Relaxed structures from a DFT study of F2 adsorbed on a free monolayer of WSe2

They can include metastable forms and reference structures, such as a clean host or a free molecule. Learned potentials proposed many of the starting structures, and made any amorphous part.

A slab (F2Se32W16), relaxed in r2SCAN+rVV10 with the first atom held:
50
Lattice="13.1999 0 0 -6.5999 11.4314 0 0 0 20" pbc="T T F"
Se 1.65 0.953 5
Se 8.241 0.949 4.868
Se 11.537 0.948 4.878
Se 4.938 0.96 4.9
Se -0.002 3.825 4.878
Se 3.291 3.813 4.909
Se 6.579 3.822 4.883
Se 9.888 3.819 4.87
Se -1.651 6.679 4.869
Se 1.648 6.669 4.897
Se 4.941 6.675 4.899
Se 8.231 6.682 4.883
Se -3.312 9.534 4.9
Se -0.012 9.534 4.891
Se 3.299 9.529 4.897
Se 6.594 9.534 4.909
W 6.607 1.909 6.541
W 9.884 1.905 6.531
W -1.657 4.779 6.532
W 8.238 4.771 6.538
W -3.299 7.614 6.541
W -0.009 7.625 6.55
W 1.643 10.487 6.549
W -0.068 1.945 6.564
W 3.348 1.934 6.61
W 1.638 4.765 6.567
W 4.937 4.774 6.566
W 3.294 7.626 6.563
W 6.585 7.628 6.566
W -4.95 10.424 6.61
W -1.658 10.484 6.567
W 4.942 10.489 6.566
Se 1.651 0.952 8.179
Se 5.006 0.959 8.23
Se 8.249 0.961 8.209
Se 11.504 0.969 8.22
Se -0.036 3.843 8.221
Se 6.603 3.815 8.212
Se 9.89 3.817 8.193
Se -1.657 6.666 8.21
Se 1.636 6.678 8.224
Se 4.941 6.675 8.232
Se 8.248 6.665 8.212
Se -3.276 9.476 8.23
Se 0.001 9.527 8.219
Se 3.285 9.535 8.224
Se 3.297 3.846 8.255
Se 6.568 9.512 8.255
F 2.718 0.343 9.623
F 0.761 1.455 9.711

A slab (F2Se32W16), relaxed in r2SCAN+rVV10 with the first atom held:
50
Lattice="13.1999 0 0 -6.5999 11.4314 0 0 0 20" pbc="T T F"
Se 1.65 0.953 5
Se 4.988 0.949 4.931
Se 11.535 0.949 4.945
Se 3.314 3.837 4.937
Se -3.28 9.509 4.937
Se 6.59 9.513 4.938
Se 8.262 0.953 4.955
Se 0.008 3.833 4.952
Se 6.602 3.812 4.971
Se 9.906 3.809 4.968
Se -1.645 6.661 4.95
Se 1.665 6.66 4.963
Se 4.951 6.658 4.96
Se 8.256 6.66 4.957
Se 0.015 9.527 4.95
Se 3.309 9.519 4.964
W 6.619 1.898 6.623
W 9.902 1.896 6.628
W -0.074 1.953 6.616
W 3.388 1.958 6.593
W -1.636 4.77 6.628
W 1.676 4.756 6.64
W 4.933 4.766 6.643
W 8.255 4.763 6.629
W -3.286 7.618 6.617
W 0.006 7.618 6.609
W 3.31 7.61 6.633
W 6.597 7.618 6.614
W -4.945 10.391 6.611
W -1.644 10.479 6.61
W 1.66 10.482 6.621
W 4.962 10.48 6.623
Se 1.674 0.968 8.021
Se 4.98 0.95 8.284
Se 8.258 0.947 8.295
Se 11.535 0.945 8.301
Se 0.008 3.837 8.309
Se 6.605 3.808 8.294
Se 9.906 3.812 8.29
Se -1.635 6.673 8.287
Se 1.653 6.67 8.294
Se 4.956 6.666 8.303
Se 8.252 6.67 8.284
Se -3.271 9.509 8.289
Se 0.01 9.52 8.277
Se 3.306 9.52 8.288
Se 6.59 9.502 8.295
Se 3.32 3.865 8.356
F 1.614 0.91 9.81
F 3.286 5.457 9.952

A slab (F2Se32W16), relaxed in r2SCAN+rVV10 with the first atom held:
50
Lattice="13.1999 0 0 -6.5999 11.4314 0 0 0 20" pbc="T T F"
Se 1.65 0.953 5
Se 4.94 0.957 5.016
Se 8.231 0.958 5.016
Se 11.532 0.954 5.032
Se -0.01 3.827 5.001
Se 3.288 3.815 5.018
Se 6.588 3.815 5.02
Se 9.886 3.825 5.009
Se -1.66 6.676 5.019
Se 1.639 6.674 5.017
Se 4.938 6.673 5.02
Se 8.24 6.674 5.017
Se -3.309 9.531 5.019
Se -0.008 9.533 5.021
Se 3.285 9.525 5.016
Se 6.596 9.524 5.008
W 0.02 1.928 6.663
W 3.286 1.904 6.679
W 6.584 1.908 6.685
W 9.857 1.938 6.682
W -1.659 4.764 6.68
W 1.632 4.769 6.679
W 4.937 4.768 6.683
W 8.24 4.773 6.683
W -3.312 7.626 6.683
W -0.009 7.626 6.683
W 3.285 7.623 6.685
W 6.593 7.625 6.683
W 4.947 10.443 6.681
W -4.963 10.489 6.679
W -1.66 10.486 6.683
W 1.642 10.486 6.687
Se 11.555 0.966 8.235
Se 4.933 0.958 8.35
Se 3.284 3.813 8.345
Se 6.586 3.817 8.348
Se -1.66 6.672 8.346
Se 1.636 6.668 8.35
Se 4.939 6.671 8.348
Se 8.24 6.675 8.35
Se -3.312 9.534 8.346
Se -0.013 9.531 8.349
Se 1.64 0.961 8.351
Se 8.227 0.958 8.354
Se -0.008 3.815 8.351
Se 9.887 3.833 8.355
Se 3.283 9.521 8.354
Se 6.603 9.522 8.354
F 12.158 1.287 10.08
F -0.133 1.775 11.569

A slab (F2Se32W16), relaxed in r2SCAN+rVV10 with the first atom held:
50
Lattice="13.1999 0 0 -6.5999 11.4314 0 0 0 20" pbc="T T F"
Se 1.65 0.953 5
Se 4.962 0.958 4.993
Se 8.262 0.96 5.003
Se 11.555 0.959 5.011
Se 0.012 3.804 4.978
Se 3.308 3.805 4.968
Se 6.611 3.816 4.999
Se -1.649 6.681 4.98
Se 1.66 6.676 4.97
Se 4.969 6.68 4.983
Se 8.258 6.671 5.008
Se -3.299 9.525 4.999
Se 0 9.536 4.972
Se 3.318 9.54 4.985
Se 6.609 9.532 5
Se 9.899 3.809 5.101
W 1.666 4.762 6.631
W 4.941 4.766 6.639
W 0.005 7.634 6.634
W 3.31 7.628 6.639
W 1.648 10.471 6.644
W 9.9 1.85 6.713
W 0.007 1.915 6.668
W 3.307 1.912 6.65
W 6.606 1.91 6.668
W -1.582 4.8 6.665
W 8.2 4.791 6.709
W -3.289 7.621 6.668
W 6.612 7.63 6.665
W -4.944 10.481 6.665
W -1.642 10.481 6.652
W 4.964 10.485 6.667
Se 8.225 0.903 8.333
Se 1.665 0.96 8.325
Se 4.949 0.953 8.32
Se 0.048 3.826 8.32
Se 3.3 3.818 8.309
Se 6.541 3.817 8.329
Se 9.899 3.808 8.28
Se -1.616 6.696 8.323
Se 1.66 6.673 8.294
Se 4.946 6.671 8.312
Se -3.287 9.534 8.326
Se 0.006 9.522 8.312
Se 3.301 9.521 8.314
Se 6.609 9.53 8.334
Se 11.582 0.937 8.357
Se 8.251 6.701 8.356
F 8.824 3.216 9.722
F -2.388 4.269 9.812

A slab (F2Se32W16), relaxed in r2SCAN+rVV10 with the first atom held:
50
Lattice="13.1999 0 0 -6.5999 11.4314 0 0 0 20" pbc="T T F"
Se 1.65 0.953 5
Se 11.555 0.948 4.989
Se 4.944 0.954 4.993
Se 8.244 0.953 4.984
Se -0.006 3.799 4.97
Se 6.594 3.811 4.992
Se 9.897 3.8 4.96
Se -1.655 6.669 4.962
Se 1.655 6.676 4.97
Se 4.948 6.664 5.001
Se 8.236 6.673 4.975
Se -3.313 9.533 4.976
Se 0.005 9.53 4.961
Se 3.305 9.52 4.989
Se 6.597 9.525 4.991
Se 3.307 3.804 5.092
W 9.899 1.906 6.641
W -1.66 4.756 6.623
W 8.264 4.76 6.633
W -3.305 7.622 6.631
W 0 7.629 6.624
W -1.643 10.465 6.634
W 1.647 10.475 6.642
W 3.305 1.843 6.702
W -0.001 1.909 6.658
W 6.598 1.904 6.659
W 1.589 4.795 6.657
W 5.005 4.785 6.702
W 3.294 7.616 6.659
W 6.594 7.624 6.658
W -4.958 10.479 6.658
W 4.95 10.476 6.655
Se 1.624 0.932 8.348
Se 4.979 0.896 8.323
Se 8.257 0.946 8.311
Se 11.542 0.954 8.316
Se -0.04 3.82 8.312
Se 3.307 3.802 8.271
Se 6.663 3.81 8.322
Se 9.906 3.812 8.301
Se -1.654 6.668 8.286
Se 1.621 6.693 8.313
Se 4.954 6.697 8.348
Se 8.26 6.666 8.304
Se -3.296 9.516 8.305
Se 0 9.517 8.302
Se 3.292 9.529 8.316
Se 6.597 9.525 8.324
F 4.375 3.195 9.716
F 2.416 4.303 9.803

A slab (F2Se32W16), relaxed in r2SCAN+rVV10 with the first atom held:
50
Lattice="13.1999 0 0 -6.5999 11.4314 0 0 0 20" pbc="T T F"
Se 1.65 0.953 5
Se 4.956 0.961 5.018
Se 8.246 0.968 5.009
Se 11.544 0.96 5.012
Se -0.002 3.808 4.997
Se 3.283 3.791 4.978
Se 6.622 3.796 4.983
Se 9.89 3.813 5.01
Se -1.654 6.679 4.998
Se 1.63 6.672 4.985
Se 8.27 6.662 4.999
Se -3.299 9.532 5.016
Se -0.005 9.537 5.006
Se 3.297 9.553 4.986
Se 6.609 9.552 4.992
Se 4.955 6.679 5.051
W 4.957 4.669 6.641
W 0.004 1.906 6.667
W 3.289 1.905 6.669
W 6.616 1.93 6.69
W 9.89 1.913 6.68
W -1.65 4.771 6.655
W 1.652 4.769 6.657
W 8.235 4.755 6.687
W -3.296 7.617 6.675
W -0.005 7.622 6.665
W 3.224 7.673 6.659
W 6.685 7.673 6.664
W -4.954 10.492 6.674
W -1.648 10.486 6.677
W 1.654 10.495 6.663
W 4.95 10.478 6.671
Se 4.956 6.651 8.066
Se 1.647 0.96 8.341
Se 4.951 0.962 8.341
Se 11.548 0.962 8.335
Se -0.006 3.816 8.324
Se 3.288 3.797 8.331
Se 9.904 3.819 8.341
Se -1.648 6.664 8.334
Se 1.626 6.663 8.337
Se -3.297 9.532 8.337
Se 0.005 9.536 8.332
Se 3.289 9.558 8.343
Se 6.606 9.555 8.349
Se 8.251 0.962 8.352
Se 6.641 3.778 8.404
Se 8.274 6.659 8.357
F 4.934 6.735 9.852
F 8.04 3.015 10.001

A slab (F2Se32W16), relaxed in r2SCAN+rVV10 with the first atom held:
50
Lattice="13.1999 0 0 -6.5999 11.4314 0 0 0 20" pbc="T T F"
Se 1.65 0.953 5
Se 4.963 0.947 5.006
Se 8.257 0.952 5.018
Se 11.551 0.953 5.01
Se 0.001 3.81 5.01
Se 3.304 3.799 4.978
Se 6.601 3.798 4.987
Se -1.645 6.663 5.018
Se 1.643 6.672 4.993
Se 4.952 6.668 4.979
Se 8.262 6.674 4.988
Se -3.288 9.519 5.006
Se 0.004 9.524 5.009
Se 3.295 9.532 4.993
Se 6.612 9.529 4.978
Se 9.915 3.803 5.11
W 4.948 4.755 6.641
W 3.302 7.621 6.648
W 6.607 7.628 6.641
W 9.912 1.843 6.72
W 0.006 1.903 6.677
W 3.306 1.905 6.658
W 6.606 1.908 6.676
W -1.588 4.784 6.72
W 1.671 4.759 6.65
W 8.196 4.794 6.674
W -3.298 7.615 6.676
W 0.001 7.623 6.675
W -4.946 10.474 6.659
W -1.643 10.475 6.672
W 1.649 10.478 6.675
W 4.965 10.464 6.651
Se 1.664 0.945 8.328
Se 11.586 0.895 8.34
Se 4.949 0.953 8.333
Se 0.071 3.809 8.34
Se 3.313 3.811 8.319
Se 6.568 3.819 8.33
Se 9.916 3.803 8.289
Se 1.667 6.665 8.322
Se 4.954 6.667 8.303
Se 8.228 6.692 8.329
Se -3.3 9.528 8.333
Se 0.004 9.524 8.342
Se 3.312 9.514 8.322
Se 6.607 9.516 8.319
Se 8.232 0.93 8.365
Se -1.639 6.696 8.365
F 10.981 3.191 9.734
F 9.033 4.318 9.821

A slab (F2Se32W16), relaxed in r2SCAN+rVV10 with the first atom held:
50
Lattice="13.1999 0 0 -6.5999 11.4314 0 0 0 20" pbc="T T F"
Se 1.65 0.953 5
Se 8.245 0.953 5
Se 11.548 0.95 4.991
Se -0.001 3.796 4.975
Se 3.298 3.805 4.992
Se 6.598 3.805 4.992
Se 9.897 3.796 4.975
Se -1.652 6.663 4.961
Se 1.656 6.671 4.961
Se 4.947 6.663 4.983
Se 8.239 6.671 4.96
Se -3.313 9.527 4.969
Se 0.009 9.527 4.97
Se 3.296 9.534 4.989
Se 6.598 9.534 4.988
Se 4.948 0.962 5.092
W -1.652 4.758 6.63
W 1.642 4.776 6.633
W 8.254 4.776 6.632
W -3.311 7.616 6.622
W 0.007 7.617 6.624
W 3.295 7.62 6.641
W 6.6 7.62 6.641
W -0.004 1.898 6.657
W 3.249 1.941 6.702
W 6.646 1.942 6.701
W 9.9 1.898 6.657
W 4.948 4.762 6.659
W -1.653 10.41 6.656
W -4.948 10.476 6.658
W 1.643 10.476 6.659
W 4.948 10.48 6.655
Se 1.619 0.941 8.347
Se 8.276 0.942 8.347
Se 4.947 0.963 8.271
Se 11.548 0.951 8.324
Se -0.007 3.82 8.304
Se 9.903 3.82 8.304
Se 3.266 3.864 8.322
Se 6.631 3.865 8.321
Se -1.653 6.665 8.285
Se 1.641 6.673 8.302
Se 4.948 6.677 8.31
Se 8.254 6.673 8.3
Se -3.312 9.487 8.311
Se 0.006 9.489 8.313
Se 3.298 9.518 8.316
Se 6.597 9.518 8.315
F 4.955 2.191 9.716
F -1.67 11.372 9.803
